Relaxed structures from a DFT study of a free-standing (001) film of 6 cation layers cut from polar orthorhombic (Pca21) ZrO2; polar axis c, 1×2 cell, with 2 × (OH⁻ added on the positive face and H⁺ added on the negative face), doped with 1 Al for Zr and 1 interstitial H per 53 Å² cell

They can include metastable forms, forms that only their symmetry keeps from distorting, and reference structures, such as a clean host or a free molecule. Many lattices were held, and may come from another functional. Learned potentials proposed many of the starting structures, and made any amorphous part.

A film (1 Al, 5 H, 50 O and 23 Zr atoms), relaxed in r2SCAN+rVV10:
79
Lattice="5.0622 0 0 0 10.5463 0 0 0 30.5" pbc="T T F"
H 1.517 1.914 6.981
O 2.129 1.272 7.371
O 2.682 4.151 7.437
H 3.44 4.774 7.4
O 4.65 5.994 8.078
O 0.568 8.631 8.155
O 0.253 3.206 8.298
O 4.378 0.566 8.66
Zr 3.523 2.433 8.685
Zr 1.153 4.914 8.742
Zr 1.147 10.466 8.763
Zr 4.047 7.722 8.89
O 2.348 6.51 9.75
O 2.752 9.19 9.759
O 2.162 1.294 9.995
O 2.663 3.845 9.989
O 0.369 4.629 10.687
O 4.704 7.223 10.683
O 0.43 9.842 10.729
O 4.517 2.069 10.812
Zr 3.7 0.206 11.124
Zr 3.615 5.357 11.218
Zr 1.485 8.077 11.158
Zr 1.286 2.764 11.302
O 2.33 6.622 12.416
O 2.802 9.246 12.39
O 2.301 1.321 12.491
O 2.705 3.992 12.505
O 4.665 0.605 13.126
O 4.643 5.872 13.114
O 0.461 8.491 13.113
O 0.4 3.259 13.211
Zr 3.699 2.392 13.743
Zr 3.761 7.7 13.721
Zr 1.354 10.313 13.708
Zr 1.329 5.08 13.777
O 2.323 1.181 15.007
O 2.746 3.831 15.012
O 2.345 6.477 15.003
O 2.763 9.103 14.991
O 4.674 1.911 15.64
O 4.712 7.174 15.595
O 0.396 9.818 15.609
O 0.397 4.57 15.667
Zr 3.714 0.109 16.254
Zr 1.371 2.751 16.258
Zr 3.7 5.397 16.274
Zr 1.369 8.034 16.261
O 2.353 1.359 17.535
O 2.728 3.992 17.529
O 2.328 6.639 17.58
O 2.743 9.276 17.58
O 4.707 0.631 18.137
O 0.387 3.27 18.142
O 0.362 8.519 18.094
O 4.649 5.899 18.172
Zr 3.749 2.387 18.771
Zr 1.319 5.079 18.779
Zr 1.353 10.312 18.812
Zr 3.725 7.72 18.89
O 2.749 3.833 19.979
O 2.339 1.217 20.063
O 2.222 6.469 20.169
O 2.626 9.049 20.191
O 0.266 9.619 20.504
O 0.305 4.418 20.687
O 4.706 7.095 20.666
O 4.764 1.812 20.781
Al 1.187 8.014 20.948
Zr 3.626 5.286 21.217
Zr 3.746 0.06 21.295
Zr 1.53 2.789 21.32
O 2.589 4.178 22.46
O 2.26 1.237 22.568
O 1.493 7.952 22.653
H 2.24 8.431 23.032
O 4.025 9.753 23.061
H 4.802 9.178 23.178
H 2.403 1.209 23.519

A film (1 Al, 5 H, 50 O and 23 Zr atoms), relaxed in r2SCAN+rVV10:
79
Lattice="5.0622 0 0 0 10.5463 0 0 0 31.2" pbc="T T F"
H 1.537 1.864 7.019
O 2.149 1.222 7.408
H 3.461 4.726 7.441
O 2.703 4.102 7.477
O 4.669 5.946 8.117
O 0.591 8.581 8.192
O 0.273 3.158 8.335
O 4.397 0.517 8.698
Zr 3.543 2.384 8.723
Zr 1.172 4.865 8.78
Zr 1.167 10.416 8.802
Zr 4.069 7.675 8.929
O 2.369 6.462 9.791
O 2.773 9.141 9.802
O 2.181 1.247 10.03
O 2.682 3.797 10.031
O 0.387 4.58 10.721
O 4.726 7.174 10.722
O 4.536 2.022 10.846
O 0.451 9.791 10.766
Zr 3.719 0.158 11.161
Zr 1.508 8.028 11.2
Zr 1.303 2.717 11.34
Zr 3.636 5.31 11.256
O 2.824 9.196 12.44
O 2.32 1.273 12.518
O 2.355 6.573 12.46
O 2.724 3.949 12.553
O 4.688 0.56 13.146
O 4.674 5.822 13.142
O 0.484 8.437 13.146
O 0.422 3.217 13.253
Zr 1.364 10.264 13.744
Zr 3.711 2.349 13.77
Zr 1.351 5.032 13.828
Zr 3.789 7.643 13.757
O 2.346 1.128 15.017
O 2.393 6.413 15.046
O 2.77 3.78 15.084
O 2.801 9.037 15.063
O 4.699 1.856 15.624
O 4.766 7.093 15.609
O 0.424 9.761 15.629
O 0.422 4.527 15.734
Zr 3.724 0.06 16.275
Zr 1.364 2.69 16.294
Zr 3.735 5.367 16.343
Zr 1.398 7.964 16.297
O 2.382 1.31 17.505
O 2.787 3.958 17.621
O 2.401 6.611 17.615
O 2.756 9.235 17.756
O 4.767 0.658 18.018
O 0.348 8.423 18.038
O 0.43 3.225 18.203
O 4.716 5.889 18.341
Zr 3.731 2.353 18.75
Zr 1.244 10.227 18.826
Zr 1.42 5.031 18.87
Zr 3.761 7.704 19.019
O 2.251 1.179 19.957
O 4.724 9.518 20.127
O 2.753 3.639 20.177
O 2.435 6.3 20.152
O 4.81 1.68 20.621
O 2.233 9.221 20.632
Al 1.342 2.562 20.848
O 0.453 4.198 20.785
O 4.733 6.999 20.879
Zr 3.794 5.164 21.205
Zr 3.614 0.22 21.342
Zr 0.717 8.435 21.757
O 2.161 1.815 22.323
O 4.646 9.764 22.718
O 3.204 5.06 23.061
H 2.235 2.265 23.169
H 2.607 5.783 23.336
O 1.702 7.524 23.262
H 1.817 7.773 24.181

A film (1 Al, 5 H, 50 O and 23 Zr atoms), relaxed in r2SCAN+rVV10:
79
Lattice="5.0622 0 0 0 10.5463 0 0 0 30.5" pbc="T T F"
H 1.626 2.042 6.985
O 2.239 1.394 7.365
O 2.788 4.25 7.434
H 3.541 4.876 7.356
O 4.794 6.107 7.918
O 0.339 3.298 8.229
O 0.698 8.76 8.166
O 4.472 0.692 8.691
Zr 3.616 2.554 8.684
Zr 1.227 5.013 8.69
Zr 1.247 0.059 8.761
Zr 4.177 7.782 8.82
O 2.493 6.585 9.654
O 2.896 9.298 9.71
O 2.245 1.424 10
O 2.735 3.949 10.001
O 0.419 4.708 10.592
O 4.9 7.257 10.563
O 0.552 9.967 10.731
O 4.596 2.203 10.842
Zr 1.635 8.193 11.028
Zr 3.796 0.321 11.097
Zr 3.682 5.408 11.19
Zr 1.36 2.917 11.344
O 2.684 6.879 12.243
O 2.849 9.407 12.369
O 2.363 1.445 12.487
O 2.706 4.211 12.589
H 0.691 6.567 12.832
O 0.511 8.466 13.019
O 4.717 0.667 13.081
O 0.058 5.877 13.101
O 0.448 3.332 13.267
Zr 1.376 10.345 13.629
Zr 3.746 2.445 13.73
Zr 3.787 7.78 13.714
Al 1.356 4.781 14.046
O 2.301 6.294 14.788
O 2.322 1.115 14.992
O 2.66 3.75 15.017
O 2.727 9.041 14.965
O 4.635 7.108 15.536
O 0.34 9.742 15.467
O 4.648 1.865 15.598
O 0.366 4.514 15.671
Zr 1.321 7.915 16.139
Zr 3.715 0.046 16.215
Zr 3.64 5.345 16.206
Zr 1.325 2.656 16.265
O 2.296 6.575 17.447
O 2.335 1.284 17.512
O 2.719 3.92 17.517
O 2.738 9.207 17.611
O 0.314 8.444 17.874
O 4.737 0.639 18
O 0.341 3.206 18.16
O 4.614 5.912 18.159
Zr 1.283 5.032 18.697
Zr 1.296 10.22 18.726
Zr 3.683 2.322 18.751
Zr 3.73 7.695 18.881
O 2.289 1.108 20.027
O 2.614 3.725 19.977
O 2.218 6.324 20.001
O 4.907 9.41 20.029
O 2.4 9.047 20.37
O 4.718 1.609 20.756
O 0.137 4.299 20.784
O 4.558 6.952 20.758
Zr 1.42 2.686 21.277
Zr 3.395 5.197 21.279
Zr 3.725 10.498 21.315
Zr 0.892 8.126 21.464
O 2.459 3.919 22.507
O 2.251 1.015 22.568
O 2.204 6.831 22.578
O 4.863 9.362 22.572
H 2.329 1.152 23.515
H 2.086 6.571 23.497

A film (1 Al, 5 H, 50 O and 23 Zr atoms), relaxed in r2SCAN+rVV10:
79
Lattice="5.0622 0 0 0 10.5463 0 0 0 30.6" pbc="T T F"
H 1.575 2.003 7.018
O 2.178 1.372 7.439
H 3.451 4.865 7.398
O 2.698 4.24 7.474
O 4.702 6.108 8.007
O 0.565 8.813 8.113
O 0.252 3.298 8.296
Zr 3.53 2.551 8.743
Zr 1.147 5.011 8.742
Zr 1.186 0.035 8.848
O 4.407 0.708 8.845
Zr 4.105 7.824 8.863
O 2.411 6.593 9.701
O 2.792 9.283 9.768
O 2.67 3.955 10.039
O 2.18 1.437 10.076
O 4.834 7.278 10.598
O 0.376 4.726 10.667
O 0.485 9.935 10.787
O 4.547 2.229 10.995
Zr 3.754 0.328 11.155
Zr 3.619 5.456 11.153
Zr 1.568 8.158 11.171
Zr 1.326 2.933 11.43
O 2.696 6.878 12.306
O 2.837 9.416 12.425
O 2.34 1.451 12.559
O 2.72 4.248 12.635
O 0.529 8.478 13.1
O 4.717 0.648 13.161
O 4.967 5.829 13.27
O 0.476 3.366 13.374
H 4.331 5.12 13.467
Zr 1.399 10.354 13.718
Zr 3.771 2.414 13.783
Zr 3.833 7.773 13.767
Al 1.429 4.848 14.104
O 2.349 6.321 14.858
O 2.774 9.06 15.027
O 2.368 1.143 15.053
O 2.736 3.785 15.064
O 4.671 7.145 15.626
O 0.398 9.769 15.563
O 4.697 1.88 15.658
O 0.441 4.558 15.761
Zr 1.37 7.934 16.21
Zr 3.754 0.063 16.283
Zr 1.373 2.693 16.313
Zr 3.698 5.372 16.294
O 2.342 6.592 17.517
O 2.373 1.305 17.568
O 2.768 3.936 17.579
O 2.785 9.225 17.679
O 0.368 8.455 17.956
O 4.772 0.652 18.071
O 0.387 3.222 18.218
O 4.656 5.928 18.241
Zr 3.726 2.339 18.81
Zr 1.329 5.048 18.763
Zr 1.337 10.238 18.79
Zr 3.776 7.718 18.959
O 2.661 3.743 20.04
O 2.333 1.127 20.089
O 2.266 6.34 20.067
O 4.951 9.431 20.101
O 2.445 9.066 20.44
O 4.761 1.631 20.822
O 0.185 4.319 20.844
O 4.602 6.975 20.838
Zr 1.465 2.705 21.34
Zr 3.441 5.215 21.343
Zr 3.769 10.522 21.382
Zr 0.936 8.151 21.54
O 2.288 1.031 22.63
O 2.504 3.937 22.57
O 2.244 6.847 22.648
O 4.907 9.389 22.643
H 2.351 1.155 23.582
H 2.113 6.567 23.559

A film (1 Al, 5 H, 50 O and 23 Zr atoms), relaxed in r2SCAN+rVV10:
79
Lattice="5.0622 0 0 0 10.5463 0 0 0 31" pbc="T T F"
H 1.234 1.906 7.014
O 1.792 1.398 7.617
H 3.021 5.065 7.646
O 2.264 4.448 7.694
O 4.93 9.086 8.097
O 4.851 3.486 8.457
O 4.386 6.298 8.54
Zr 3.081 2.693 8.817
Zr 0.778 0.01 9.007
Zr 0.775 5.107 9.113
O 4.126 1.026 9.299
Zr 3.824 8.056 9.405
O 2.313 9.388 9.861
O 2.064 6.698 10.111
O 1.82 1.493 10.311
O 2.425 3.98 10.274
O 4.925 9.606 10.74
O 0.07 4.576 11.017
O 4.467 7.192 11.13
Zr 3.324 0.362 11.29
Zr 3.327 5.511 11.455
Zr 1.178 8.087 11.735
Zr 1.162 2.909 11.792
O 4.459 1.931 11.902
O 2.466 9.46 12.505
O 2.726 4.056 12.849
O 2.053 6.531 12.76
O 2.171 1.384 12.89
O 4.591 6.005 13.64
O 0.292 8.516 13.577
O 0.423 3.48 13.726
H 4.102 5.232 13.959
Zr 3.788 2.351 14.06
O 4.667 0.523 14.166
Zr 1.458 10.3 14.194
Zr 1.534 5.15 14.288
Al 4.123 7.666 14.607
O 3.062 9.054 15.258
O 2.422 1.26 15.389
O 2.962 3.908 15.36
O 2.732 6.543 15.374
O 0.005 7.152 16.039
O 4.803 2.084 16.17
O 0.694 4.655 16.2
O 0.761 9.812 16.167
Zr 4.017 0.186 16.511
Zr 1.573 2.759 16.697
Zr 1.729 8.017 16.687
Zr 3.954 5.397 16.784
O 2.613 1.323 17.889
O 2.992 3.96 17.947
O 2.633 6.619 17.975
O 3.107 9.266 17.987
O 5.018 0.67 18.422
O 0.708 8.428 18.453
O 0.656 3.262 18.639
O 4.914 5.937 18.671
Zr 3.983 2.339 19.137
Zr 1.614 10.285 19.105
Zr 1.586 5.082 19.224
Zr 4.059 7.785 19.384
O 2.617 1.165 20.433
O 2.988 3.782 20.414
O 2.562 6.385 20.501
O 0.208 9.519 20.498
O 2.763 9.107 20.783
O 5.043 1.702 21.21
O 0.52 4.395 21.218
O 4.909 7.036 21.232
Zr 1.771 2.741 21.7
Zr 3.752 5.256 21.737
Zr 4.076 0.032 21.757
Zr 1.248 8.216 21.914
O 2.812 3.97 22.942
O 2.564 1.071 22.989
O 2.555 6.929 23.044
O 0.141 9.443 23.026
H 2.618 1.198 23.94
H 2.488 6.751 23.986

A film (1 Al, 5 H, 50 O and 23 Zr atoms), relaxed in r2SCAN+rVV10:
79
Lattice="5.0622 0 0 0 10.5463 0 0 0 30.6" pbc="T T F"
H 1.512 2.219 6.982
O 2.105 1.569 7.385
O 2.672 4.43 7.527
H 3.424 5.06 7.478
O 0.468 8.948 7.878
O 4.697 6.285 8.161
O 0.225 3.467 8.37
Zr 1.106 0.124 8.659
O 4.346 0.836 8.679
Zr 3.498 2.688 8.738
Zr 1.137 5.16 8.837
Zr 4.167 8.052 8.977
O 2.66 9.375 9.649
O 2.394 6.725 9.853
O 2.092 1.458 10.023
O 2.658 4.056 10.08
O 0.209 9.767 10.461
O 4.785 7.322 10.731
O 0.356 4.804 10.789
O 4.49 2.243 10.875
Zr 3.653 0.38 11.066
Zr 1.538 8.221 11.118
Zr 1.278 2.949 11.337
Zr 3.635 5.597 11.342
O 2.492 9.62 12.246
O 2.299 1.559 12.547
O 2.695 4.199 12.596
O 2.403 6.951 12.592
O 4.694 0.649 13.042
O 4.669 6.029 13.24
O 0.228 8.53 13.249
O 0.396 3.384 13.262
H 0.872 7.814 13.394
Zr 3.727 2.478 13.748
Zr 1.361 10.464 13.747
Zr 1.32 5.152 13.881
Al 3.783 7.511 14.049
O 2.89 8.998 14.88
O 2.433 1.172 15.032
O 2.798 3.814 15.1
O 2.493 6.459 15.054
O 4.794 1.871 15.571
O 4.836 7.139 15.591
O 0.546 9.843 15.66
O 0.481 4.567 15.791
Zr 3.818 0.063 16.226
Zr 1.426 2.719 16.313
Zr 1.472 8.01 16.253
Zr 3.772 5.39 16.368
O 2.449 1.328 17.543
O 2.816 3.963 17.613
O 2.419 6.634 17.604
O 2.857 9.258 17.639
O 4.831 0.679 18.046
O 0.433 8.475 17.999
O 0.442 3.246 18.22
O 4.729 5.942 18.269
Zr 3.786 2.352 18.81
Zr 1.395 5.069 18.819
Zr 1.397 10.276 18.762
Zr 3.835 7.744 18.982
O 2.396 1.146 20.083
O 2.746 3.761 20.066
O 2.332 6.356 20.131
O 5.047 9.485 20.117
O 2.536 9.081 20.415
O 4.826 1.665 20.83
O 4.682 7.004 20.842
O 0.271 4.349 20.854
Zr 1.541 2.72 21.351
Zr 3.522 5.234 21.377
Zr 3.848 10.542 21.384
Zr 1.021 8.178 21.534
O 2.358 1.048 22.633
O 2.581 3.95 22.59
O 4.977 9.405 22.648
O 2.329 6.902 22.674
H 2.432 1.183 23.582
H 2.267 6.732 23.618

A film (1 Al, 5 H, 50 O and 23 Zr atoms), relaxed in r2SCAN+rVV10:
79
Lattice="5.0622 0 0 0 10.5463 0 0 0 30.5" pbc="T T F"
H 1.496 1.948 6.997
O 2.135 1.305 7.345
O 2.69 4.262 7.406
H 3.439 4.892 7.398
H 0.53 7.913 7.695
O 0.239 3.304 8.197
O 0.124 8.649 8.172
O 4.678 6.199 8.267
Zr 3.546 2.503 8.631
O 4.466 0.649 8.657
Zr 1.139 5.001 8.727
Zr 1.199 10.474 8.748
Al 3.901 7.637 9.141
O 2.777 9.094 9.575
O 2.403 6.578 9.678
O 2.191 1.301 9.929
O 2.677 3.878 9.941
O 0.422 4.672 10.67
O 4.65 7.316 10.746
O 0.519 9.895 10.674
O 4.541 2.124 10.766
Zr 3.762 0.228 11.047
Zr 1.466 8.069 11.111
Zr 3.663 5.399 11.167
Zr 1.325 2.791 11.265
O 2.839 9.276 12.292
O 2.357 1.347 12.418
O 2.336 6.627 12.357
O 2.75 4.019 12.456
O 4.721 0.633 13.025
O 4.672 5.876 13.066
O 0.524 8.521 13.078
O 0.456 3.28 13.168
Zr 3.806 7.718 13.621
Zr 1.41 10.347 13.635
Zr 3.74 2.424 13.674
Zr 1.371 5.106 13.73
O 2.383 1.209 14.939
O 2.413 6.498 14.921
O 2.84 9.128 14.928
O 2.791 3.855 14.969
O 4.732 1.935 15.537
O 4.781 7.179 15.475
O 0.465 9.866 15.521
O 0.454 4.603 15.651
Zr 3.783 0.137 16.184
Zr 1.405 2.773 16.203
Zr 3.744 5.449 16.223
Zr 1.413 8.048 16.158
O 2.407 1.389 17.464
O 2.787 4.021 17.49
O 2.389 6.684 17.482
O 2.809 9.312 17.597
O 0.381 8.533 17.888
O 4.797 0.732 17.984
O 0.412 3.304 18.114
O 4.701 6 18.143
Zr 3.758 2.419 18.713
Zr 1.366 5.124 18.696
Zr 1.364 10.329 18.705
Zr 3.794 7.79 18.882
O 2.367 1.206 19.998
O 2.704 3.818 19.956
O 2.301 6.411 20.011
O 4.998 9.523 20.03
O 2.486 9.141 20.353
O 4.795 1.713 20.742
O 0.229 4.397 20.748
O 4.645 7.05 20.746
Zr 3.807 0.052 21.3
Zr 1.503 2.777 21.252
Zr 3.483 5.288 21.268
Zr 0.973 8.231 21.455
O 2.316 1.105 22.543
O 2.544 4.006 22.486
O 2.285 6.936 22.571
O 4.935 9.461 22.565
H 2.384 1.238 23.493
H 2.199 6.716 23.503

A film (1 Al, 5 H, 50 O and 23 Zr atoms), relaxed in r2SCAN+rVV10:
79
Lattice="5.0622 0 0 0 10.5463 0 0 0 30.9" pbc="T T F"
H 2.309 9.256 6.978
H 2.963 5.917 7.163
O 2.312 6.387 7.696
O 2.691 9.537 7.816
H 3.939 0.341 8.184
O 4.59 0.957 8.577
O 0.207 8.732 8.628
O 4.592 5.966 8.928
O 0.47 3.263 9.074
Zr 3.602 7.721 9.055
Zr 1.235 5.094 9.176
Zr 1.211 10.303 9.227
Al 4.02 2.452 9.633
O 2.472 1.338 10.097
O 2.95 3.898 10.102
O 2.233 6.594 10.312
O 2.697 9.187 10.324
O 4.558 7.394 11.109
O 0.439 9.963 11.094
O 4.676 1.973 11.232
O 0.583 4.735 11.226
Zr 1.456 2.843 11.465
Zr 3.76 5.494 11.518
Zr 3.652 0.135 11.643
Zr 1.332 8.043 11.66
O 2.82 3.996 12.736
O 2.295 1.368 12.751
O 2.344 6.625 12.835
O 2.729 9.275 12.876
O 4.614 0.592 13.54
O 0.482 3.251 13.522
O 4.677 5.922 13.476
O 0.424 8.545 13.542
Zr 3.753 2.466 14.05
Zr 1.373 5.064 14.048
Zr 3.722 7.702 14.121
Zr 1.338 10.379 14.136
O 2.347 1.245 15.333
O 2.77 3.869 15.325
O 2.344 6.479 15.361
O 2.772 9.139 15.42
O 4.695 1.952 15.948
O 4.708 7.198 15.949
O 0.407 4.602 16.004
O 0.42 9.879 15.998
Zr 3.725 0.164 16.612
Zr 1.366 2.803 16.586
Zr 3.714 5.443 16.635
Zr 1.366 8.036 16.622
O 2.355 1.403 17.868
O 2.734 4.027 17.883
O 2.351 6.685 17.92
O 2.773 9.322 18.048
O 0.35 8.527 18.35
O 4.744 0.741 18.412
O 0.358 3.322 18.502
O 4.66 6 18.563
Zr 3.713 2.431 19.119
Zr 1.32 5.129 19.12
Zr 1.317 10.34 19.134
Zr 3.744 7.794 19.314
O 2.323 1.218 20.412
O 2.665 3.827 20.365
O 2.262 6.418 20.436
O 4.957 9.543 20.467
O 2.444 9.153 20.792
O 0.19 4.409 21.149
O 4.748 1.731 21.163
O 4.604 7.062 21.177
Zr 3.763 0.068 21.727
Zr 1.46 2.786 21.665
Zr 3.443 5.298 21.685
Zr 0.927 8.249 21.891
O 2.499 4.018 22.899
O 2.263 1.119 22.961
O 2.24 6.944 22.997
O 4.886 9.478 22.999
H 2.317 1.245 23.913
H 2.139 6.703 23.922
